Relaxed structures from a DFT study of these cases:
- MoCl5 adsorbed on a full inhibitor layer of butanoic acid (bound by nPrCOOH → C4H7O* + O* + ½ H2; 3.9 per nm²) on bare Mo(110)
- the reaction MoCl5 → MoCl4* + Cl* at a full inhibitor layer of butanoic acid (bound by nPrCOOH → C4H7O* + O* + ½ H2; 3.9 per nm²) on bare Mo(110)
- the reaction [O]* + MoCl5 → Cl* + [O]MoCl4 at a full inhibitor layer of butanoic acid (bound by nPrCOOH → C4H7O* + O* + ½ H2; 3.9 per nm²) on bare Mo(110)
- the reaction MoCl5 → MoCl4* + Cl* at a full inhibitor layer of butanoic acid (bound by nPrCOOH → C4H7O* + O* + ½ H2; 3.9 per nm²), less one molecule per cell, on bare Mo(110)

They can include metastable forms and reference structures, such as a clean host or a free molecule. Learned potentials proposed many of the starting structures, and made any amorphous part.

A slab (C20H35Mo88O10), relaxed in r2SCAN+rVV10 with the first 44 atoms held:
153
Lattice="12.9631 0 0 -6.1003 11.8623 0 0 0 25" pbc="T T F"
Mo 6.482 0 6
Mo 9.15 0.539 6
Mo 11.819 1.078 6
Mo 1.525 1.618 6
Mo 4.194 2.157 6
Mo 6.863 2.696 6
Mo 9.532 3.235 6
Mo -0.762 3.774 6
Mo 1.906 4.314 6
Mo 4.575 4.853 6
Mo 7.244 5.392 6
Mo -3.05 5.931 6
Mo -0.381 6.47 6
Mo 2.288 7.01 6
Mo 4.957 7.549 6
Mo 7.625 8.088 6
Mo -2.669 8.627 6
Mo 0 9.166 6
Mo 2.669 9.706 6
Mo 5.338 10.245 6
Mo -4.957 10.784 6
Mo -2.288 11.323 6
Mo 0 0 8.223
Mo 2.669 0.539 8.223
Mo 5.338 1.078 8.223
Mo 8.007 1.618 8.223
Mo 10.676 2.157 8.223
Mo 0.381 2.696 8.223
Mo 3.05 3.235 8.223
Mo 5.719 3.774 8.223
Mo 8.388 4.314 8.223
Mo -1.906 4.853 8.223
Mo 0.763 5.392 8.223
Mo 3.431 5.931 8.223
Mo 6.1 6.47 8.223
Mo 8.769 7.01 8.223
Mo -1.525 7.549 8.223
Mo 1.144 8.088 8.223
Mo 3.813 8.627 8.223
Mo 6.482 9.166 8.223
Mo -3.813 9.706 8.223
Mo -1.144 10.245 8.223
Mo 1.525 10.784 8.223
Mo 4.194 11.323 8.223
Mo 9.133 0.538 10.443
Mo 4.194 2.158 10.373
Mo 2.328 6.973 10.401
Mo 7.633 8.111 10.441
Mo 2.675 9.657 10.427
Mo 11.8 1.091 10.483
Mo 1.538 1.626 10.452
Mo 6.862 2.692 10.458
Mo 9.531 3.259 10.45
Mo -0.767 3.767 10.467
Mo 1.91 4.305 10.463
Mo 4.59 4.827 10.468
Mo 7.259 5.413 10.482
Mo -3.039 5.957 10.478
Mo -0.376 6.487 10.486
Mo 4.983 7.551 10.462
Mo -2.631 8.647 10.482
Mo -0.013 9.177 10.477
Mo 5.358 10.275 10.487
Mo -4.948 10.782 10.487
Mo -2.272 11.348 10.473
Mo 0.386 11.858 10.46
Mo 2.653 0.595 12.593
Mo 5.295 1.14 12.626
Mo 8.001 1.644 12.61
Mo 3.071 3.261 12.627
Mo 5.656 3.743 12.58
Mo 0.778 5.439 12.587
Mo 6.177 6.505 12.626
Mo 8.863 7.107 12.635
Mo 3.829 8.634 12.562
Mo -3.836 9.776 12.616
Mo 1.559 10.783 12.644
Mo 0.029 0.222 12.723
Mo 10.655 2.118 12.658
Mo 0.368 2.79 12.673
Mo 8.36 4.291 12.666
Mo -1.856 4.881 12.692
Mo 3.358 5.985 12.704
Mo 1.182 8.032 12.667
Mo 6.494 9.128 12.702
Mo 4.143 11.276 12.682
Mo -1.562 7.601 12.76
Mo -1.107 10.312 12.774
O 6.747 4.914 13.789
O 4.938 9.742 13.824
O 11.361 0.601 13.874
O -1.222 3.303 13.879
O 2.833 7.564 13.898
C 6.94 0.271 14.107
O 9.422 5.48 14.076
O 7.622 10.348 14.135
O 1.555 3.71 14.171
C 2.45 4.767 14.232
C -4.41 11.378 14.176
O 5.577 0.006 14.33
C -2.527 6.429 14.283
C 0.337 9.048 14.275
O -1.037 8.966 14.384
H 8.127 2.08 14.596
C 7.589 1.191 15.109
H 7.887 7.197 15.391
H 2.061 9.634 15.375
H 3.205 11.796 15.443
H 2.934 0.59 15.524
H 4.697 3.909 15.644
C 1.016 9.383 15.577
C -4.031 11.777 15.574
H 6.807 1.709 15.679
C 2.865 5.03 15.656
H 3.371 5.998 15.713
H 0.612 1.483 15.776
C -2.279 6.609 15.754
H 10.062 2.257 15.915
H -1.242 6.911 15.889
H -3.057 8.601 15.885
C 8.666 0.604 16.027
H 1.154 7.281 16.006
H 0.536 10.258 16.03
H 3.285 2.958 16.077
H -3.697 10.879 16.111
C 3.767 3.931 16.224
H -2.41 5.632 16.238
C 0.916 0.585 16.326
H 1.952 5.102 16.264
H -6.049 11.777 16.318
C 8.289 7.268 16.408
C -3.201 7.649 16.406
C 0.983 8.206 16.563
C 9.516 1.687 16.673
H 2.077 11.852 16.788
H 8.127 6.299 16.887
H 7.692 8.017 16.932
H -0.011 8.139 17.014
H 8.902 2.386 17.248
H 3.04 8.387 17.201
H 10.255 1.251 17.348
H -2.858 7.8 17.436
C 2.042 8.356 17.646
C 4.074 4.152 17.698
C 1.301 0.947 17.752
H 2.16 1.623 17.769
H 4.562 5.117 17.855
H 4.737 3.375 18.085
H 1.901 9.28 18.214
H 1.57 0.058 18.328
H 0.477 1.444 18.268
H 3.16 4.14 18.297
H 2.011 7.523 18.352

A slab (C20Cl5H35Mo89O10, net moment 1.3 μB), relaxed in r2SCAN+rVV10 with the first 44 atoms held:
159
Lattice="12.9631 0 0 -6.1003 11.8623 0 0 0 25" pbc="T T F"
Mo 6.482 0 6
Mo 9.15 0.539 6
Mo 11.819 1.078 6
Mo 1.525 1.618 6
Mo 4.194 2.157 6
Mo 6.863 2.696 6
Mo 9.532 3.235 6
Mo -0.762 3.774 6
Mo 1.906 4.314 6
Mo 4.575 4.853 6
Mo 7.244 5.392 6
Mo -3.05 5.931 6
Mo -0.381 6.47 6
Mo 2.288 7.01 6
Mo 4.957 7.549 6
Mo 7.625 8.088 6
Mo -2.669 8.627 6
Mo 0 9.166 6
Mo 2.669 9.706 6
Mo 5.338 10.245 6
Mo -4.957 10.784 6
Mo -2.288 11.323 6
Mo 0 0 8.223
Mo 2.669 0.539 8.223
Mo 5.338 1.078 8.223
Mo 8.007 1.618 8.223
Mo 10.676 2.157 8.223
Mo 0.381 2.696 8.223
Mo 3.05 3.235 8.223
Mo 5.719 3.774 8.223
Mo 8.388 4.314 8.223
Mo -1.906 4.853 8.223
Mo 0.763 5.392 8.223
Mo 3.431 5.931 8.223
Mo 6.1 6.47 8.223
Mo 8.769 7.01 8.223
Mo -1.525 7.549 8.223
Mo 1.144 8.088 8.223
Mo 3.813 8.627 8.223
Mo 6.482 9.166 8.223
Mo -3.813 9.706 8.223
Mo -1.144 10.245 8.223
Mo 1.525 10.784 8.223
Mo 4.194 11.323 8.223
Mo 9.133 0.54 10.419
Mo 4.199 2.175 10.412
Mo 9.545 3.252 10.437
Mo -0.764 3.785 10.448
Mo -0.4 6.509 10.439
Mo 2.309 6.99 10.397
Mo 4.956 7.541 10.442
Mo 2.671 9.652 10.41
Mo 0.384 11.846 10.439
Mo 11.809 1.098 10.483
Mo 1.538 1.647 10.457
Mo 6.85 2.675 10.47
Mo 1.918 4.336 10.477
Mo 4.591 4.837 10.493
Mo 7.289 5.38 10.466
Mo -3.042 5.942 10.478
Mo 7.627 8.082 10.471
Mo -2.67 8.622 10.49
Mo -0.022 9.176 10.457
Mo 5.365 10.258 10.482
Mo -4.945 10.795 10.476
Mo -2.269 11.344 10.476
Mo 2.612 0.6 12.606
Mo 8.021 1.633 12.601
Mo 10.64 2.089 12.638
Mo 5.726 3.764 12.591
Mo 0.824 5.408 12.571
Mo 6.094 6.504 12.64
Mo 3.815 8.601 12.581
Mo -3.812 9.786 12.608
Mo 1.594 10.781 12.57
Mo 4.133 11.273 12.647
Mo 0.026 0.179 12.708
Mo 5.289 1.056 12.671
Mo 0.383 2.766 12.692
Mo 3.037 3.238 12.686
Mo 8.325 4.331 12.665
Mo -1.85 4.84 12.668
Mo -1.579 7.572 12.72
Mo 1.134 8.068 12.673
Mo 6.486 9.112 12.687
Mo -1.106 10.264 12.73
Mo 3.466 6.001 12.85
Mo 8.79 7.184 12.829
O 11.362 0.578 13.845
O 4.895 9.777 13.772
O -1.277 3.237 13.868
O 6.768 4.963 13.88
O 2.696 7.637 13.895
O 7.559 10.423 14.049
C 7.006 0.184 14.091
O 9.544 5.345 14.071
C -4.374 11.353 14.181
C -2.447 6.333 14.267
O -0.415 11.633 14.291
O 1.684 3.132 14.353
C 1.169 4.365 14.363
C 0.104 8.73 14.382
O -1.224 8.934 14.381
Cl 4.696 2.601 14.543
H 8.167 1.953 14.672
C 7.638 1.05 15.145
Mo 5.905 6.516 15.208
Cl 8.039 7.725 15.194
Cl 3.762 5.45 15.311
H 3.231 11.596 15.39
H 1.747 9.327 15.613
C -4.015 11.607 15.614
H 2.836 0.544 15.656
H -0.354 4.807 15.705
C 0.739 4.803 15.73
C -2.143 6.577 15.728
C 0.761 8.868 15.737
H 6.869 1.535 15.756
H -1.065 6.705 15.842
H 1.051 5.843 15.868
C 8.708 0.384 16.014
H 0.364 0.97 16.012
H 10.14 2.004 16.004
H -2.566 7.552 15.988
H -3.534 10.702 16.013
H 1.001 7.846 16.068
Cl 5.033 8.25 16.44
H 7.013 11.141 16.424
C 0.864 0.106 16.465
H 9.257 5.294 16.466
H -2.11 4.605 16.626
H -0.189 10.621 16.558
C 9.579 1.406 16.728
C -2.674 5.541 16.713
H 2.101 11.595 16.733
H 0.713 2.957 16.817
H 2.284 3.73 16.793
Cl 6.681 5.018 16.839
C -0.046 9.57 16.825
C 1.214 3.925 16.887
H -1.046 9.133 16.883
H 8.977 2.087 17.336
H 10.301 0.911 17.379
C 1.256 0.401 17.905
H 1.981 1.216 17.96
C -2.618 6.083 18.134
H 1.671 9.835 18.138
C 0.918 4.571 18.231
H -3.312 6.92 18.243
C 0.651 9.443 18.174
H 1.42 5.538 18.318
H -0.153 4.732 18.367
H -1.619 6.444 18.394
H -4.397 11.384 18.374
H 0.385 0.687 18.498
H 0.723 8.395 18.476
H 10.061 5.322 18.862
H 0.109 9.98 18.954
H 1.266 3.942 19.053
